Relaxed structures: Ag(001) on N-ended TaN(0001) (tungsten carbide structure)

The metal film is strained to fit the substrate, and the learned potential PET-MAD placed it. DFT then relaxed the substrate's upper half and the film's two nearest planes, with the rest of the film rigid.

The substrate's slab alone (36 N and 36 Ta atoms), relaxed in r2SCAN+rVV10:
72
Lattice="-4.3948 -7.6119 0 10.2544 -2.5373 0 0 0 26.2131" pbc="T T F"
Ta -1.46 -7.615 5.5
Ta 1.469 -7.615 5.5
Ta 4.399 -7.615 5.5
Ta -2.925 -5.078 5.5
Ta 0.004 -5.078 5.5
Ta 2.934 -5.078 5.5
Ta 5.864 -5.078 5.5
Ta -1.46 -2.54 5.5
Ta 1.469 -2.54 5.5
Ta 4.399 -2.54 5.5
Ta 7.329 -2.54 5.5
Ta 0.004 -0.003 5.5
N 0 -8.457 6.962
N 2.929 -8.457 6.962
N 5.859 -8.457 6.962
N -1.465 -5.92 6.962
N 1.464 -5.92 6.962
N 4.394 -5.92 6.962
N 7.324 -5.92 6.962
N 0 -3.382 6.962
N 2.929 -3.382 6.962
N 5.859 -3.382 6.962
N 8.789 -3.382 6.962
N 1.464 -0.845 6.962
Ta -1.465 -7.612 8.377
Ta 1.465 -7.612 8.377
Ta 4.395 -7.612 8.377
Ta -2.93 -5.075 8.377
Ta 0 -5.075 8.377
Ta 2.93 -5.075 8.377
Ta 5.86 -5.075 8.377
Ta -1.465 -2.537 8.377
Ta 1.465 -2.537 8.377
Ta 4.395 -2.537 8.377
Ta 7.325 -2.537 8.377
Ta 0 0 8.377
N 0 -8.458 9.773
N 2.93 -8.458 9.773
N 5.86 -8.458 9.773
N -1.465 -5.92 9.773
N 1.465 -5.92 9.773
N 4.395 -5.92 9.773
N 7.325 -5.92 9.773
N 0 -3.383 9.773
N 2.93 -3.383 9.773
N 5.86 -3.383 9.773
N 8.79 -3.383 9.773
N 1.465 -0.846 9.773
Ta -1.463 -7.612 11.346
Ta 1.467 -7.612 11.346
Ta 4.397 -7.612 11.346
Ta -2.928 -5.075 11.346
Ta 0.002 -5.075 11.346
Ta 2.932 -5.075 11.346
Ta 5.862 -5.075 11.346
Ta -1.463 -2.537 11.346
Ta 1.467 -2.537 11.346
Ta 4.397 -2.537 11.346
Ta 7.327 -2.537 11.346
Ta 0.002 0 11.346
N 0.003 -8.459 12.383
N 2.933 -8.459 12.383
N 5.863 -8.459 12.383
N -1.462 -5.922 12.383
N 1.468 -5.922 12.383
N 4.398 -5.922 12.383
N 7.327 -5.922 12.383
N 0.003 -3.385 12.383
N 2.933 -3.385 12.383
N 5.863 -3.385 12.383
N 8.792 -3.385 12.383
N 1.468 -0.848 12.383

The strained film alone (44 Ag atoms), relaxed in r2SCAN+rVV10:
44
Lattice="-4.3948 -7.6119 0 10.2544 -2.5373 0 0 0 26.2131" pbc="T T F"
Ag 6.026 -9.8 14.592
Ag 4.028 -7.724 14.592
Ag -0.1 -7.493 14.592
Ag 6.159 -5.879 14.592
Ag 2.031 -5.648 14.592
Ag -2.098 -5.417 14.592
Ag 8.29 -4.033 14.592
Ag 4.162 -3.803 14.592
Ag 0.033 -3.572 14.592
Ag 6.292 -1.957 14.592
Ag 2.164 -1.727 14.592
Ag 6.093 -7.84 16.66
Ag 1.964 -7.609 16.66
Ag -2.164 -7.378 16.66
Ag 8.224 -5.994 16.66
Ag 4.095 -5.763 16.66
Ag -0.033 -5.533 16.66
Ag 6.226 -3.918 16.66
Ag 2.098 -3.688 16.66
Ag 8.357 -2.073 16.66
Ag 4.228 -1.842 16.66
Ag 0.1 -1.612 16.66
Ag 6.027 -9.8 18.773
Ag 4.029 -7.724 18.773
Ag -0.099 -7.494 18.773
Ag 6.16 -5.879 18.773
Ag 2.031 -5.648 18.773
Ag -2.097 -5.418 18.773
Ag 8.291 -4.034 18.773
Ag 4.162 -3.803 18.773
Ag 0.034 -3.572 18.773
Ag 6.293 -1.958 18.773
Ag 2.165 -1.727 18.773
Ag 6.093 -7.84 20.811
Ag 1.965 -7.609 20.811
Ag -2.164 -7.378 20.811
Ag 8.224 -5.994 20.811
Ag 4.096 -5.764 20.811
Ag -0.033 -5.533 20.811
Ag 6.226 -3.918 20.811
Ag 2.098 -3.688 20.811
Ag 8.357 -2.073 20.811
Ag 4.229 -1.842 20.811
Ag 0.1 -1.612 20.811
